Relaxed structures: Ta4Nb7

Hydrostatic pressure was applied to Ta4Nb7. The atoms and the lattice relaxed at each pressure.

Ta4Nb7 (P-1), at 3 GPa, relaxed in r2SCAN (VASP):
{"group": "P-1", "cell": {"a": 2.854, "b": 7.152, "c": 9.72, "alpha": 92.15, "beta": 95.64, "gamma": 97.73}, "sites": [["Nb", "1a", 0, 0, 0], ["Nb", "2i", 0.2903, 0.4548, 0.3631], ["Nb", "2i", 0.3689, 0.2727, 0.8178], ["Nb", "2i", 0.4487, 0.0916, 0.2729], ["Ta", "2i", 0.099, 0.8188, 0.4544], ["Ta", "2i", 0.1874, 0.6363, 0.9093]]}

Ta4Nb7 (P-1), at 3 GPa, relaxed in PBEsol (VASP):
{"group": "P-1", "cell": {"a": 2.83, "b": 7.088, "c": 9.624, "alpha": 91.91, "beta": 95.62, "gamma": 97.76}, "sites": [["Nb", "1a", 0, 0, 0], ["Nb", "2i", 0.2873, 0.4549, 0.3633], ["Nb", "2i", 0.3678, 0.2726, 0.8179], ["Nb", "2i", 0.4495, 0.0914, 0.2728], ["Ta", "2i", 0.0971, 0.8184, 0.4544], ["Ta", "2i", 0.1867, 0.6365, 0.9092]]}

Ta4Nb7 (P-1), at 6 GPa, relaxed in r2SCAN (VASP):
{"group": "P-1", "cell": {"a": 2.84, "b": 7.116, "c": 9.67, "alpha": 92.05, "beta": 95.64, "gamma": 97.74}, "sites": [["Nb", "1a", 0, 0, 0], ["Nb", "2i", 0.2901, 0.4549, 0.3632], ["Nb", "2i", 0.3688, 0.2727, 0.8178], ["Nb", "2i", 0.4488, 0.0916, 0.2729], ["Ta", "2i", 0.0987, 0.8187, 0.4544], ["Ta", "2i", 0.1875, 0.6364, 0.9093]]}

Ta4Nb7 (P-1), at 6 GPa, relaxed in PBEsol (VASP):
{"group": "P-1", "cell": {"a": 2.818, "b": 7.051, "c": 9.579, "alpha": 91.93, "beta": 95.64, "gamma": 97.73}, "sites": [["Nb", "1a", 0, 0, 0], ["Nb", "2i", 0.2872, 0.4549, 0.3633], ["Nb", "2i", 0.3678, 0.2725, 0.8179], ["Nb", "2i", 0.4495, 0.0914, 0.2727], ["Ta", "2i", 0.097, 0.8184, 0.4544], ["Ta", "2i", 0.1868, 0.6365, 0.9092]]}

Ta4Nb7 (P-1), at 9 GPa, relaxed in r2SCAN (VASP):
{"group": "P-1", "cell": {"a": 2.827, "b": 7.082, "c": 9.623, "alpha": 91.99, "beta": 95.64, "gamma": 97.74}, "sites": [["Nb", "1a", 0, 0, 0], ["Nb", "2i", 0.2897, 0.4549, 0.3632], ["Nb", "2i", 0.3687, 0.2726, 0.8178], ["Nb", "2i", 0.4489, 0.0915, 0.2728], ["Ta", "2i", 0.0984, 0.8186, 0.4543], ["Ta", "2i", 0.1874, 0.6365, 0.9092]]}

Ta4Nb7 (P-1), at 9 GPa, relaxed in PBEsol (VASP):
{"group": "P-1", "cell": {"a": 2.806, "b": 7.012, "c": 9.539, "alpha": 91.96, "beta": 95.63, "gamma": 97.68}, "sites": [["Nb", "1a", 0, 0, 0], ["Nb", "2i", 0.287, 0.4549, 0.3633], ["Nb", "2i", 0.3678, 0.2724, 0.8179], ["Nb", "2i", 0.4496, 0.0914, 0.2726], ["Ta", "2i", 0.0969, 0.8183, 0.4544], ["Ta", "2i", 0.1868, 0.6366, 0.9091]]}

Ta4Nb7 (P-1), at 12 GPa, relaxed in r2SCAN (VASP):
{"group": "P-1", "cell": {"a": 2.814, "b": 7.05, "c": 9.58, "alpha": 91.96, "beta": 95.66, "gamma": 97.71}, "sites": [["Nb", "1a", 0, 0, 0], ["Nb", "2i", 0.2895, 0.4549, 0.3632], ["Nb", "2i", 0.3687, 0.2726, 0.8178], ["Nb", "2i", 0.449, 0.0915, 0.2727], ["Ta", "2i", 0.0983, 0.8185, 0.4543], ["Ta", "2i", 0.1875, 0.6366, 0.9092]]}

Ta4Nb7 (P-1), at 12 GPa, relaxed in PBEsol (VASP):
{"group": "P-1", "cell": {"a": 2.794, "b": 6.982, "c": 9.498, "alpha": 91.99, "beta": 95.69, "gamma": 97.66}, "sites": [["Nb", "1a", 0, 0, 0], ["Nb", "2i", 0.2869, 0.4549, 0.3633], ["Nb", "2i", 0.3678, 0.2723, 0.8179], ["Nb", "2i", 0.4495, 0.0914, 0.2726], ["Ta", "2i", 0.0968, 0.8182, 0.4544], ["Ta", "2i", 0.1869, 0.6366, 0.9091]]}
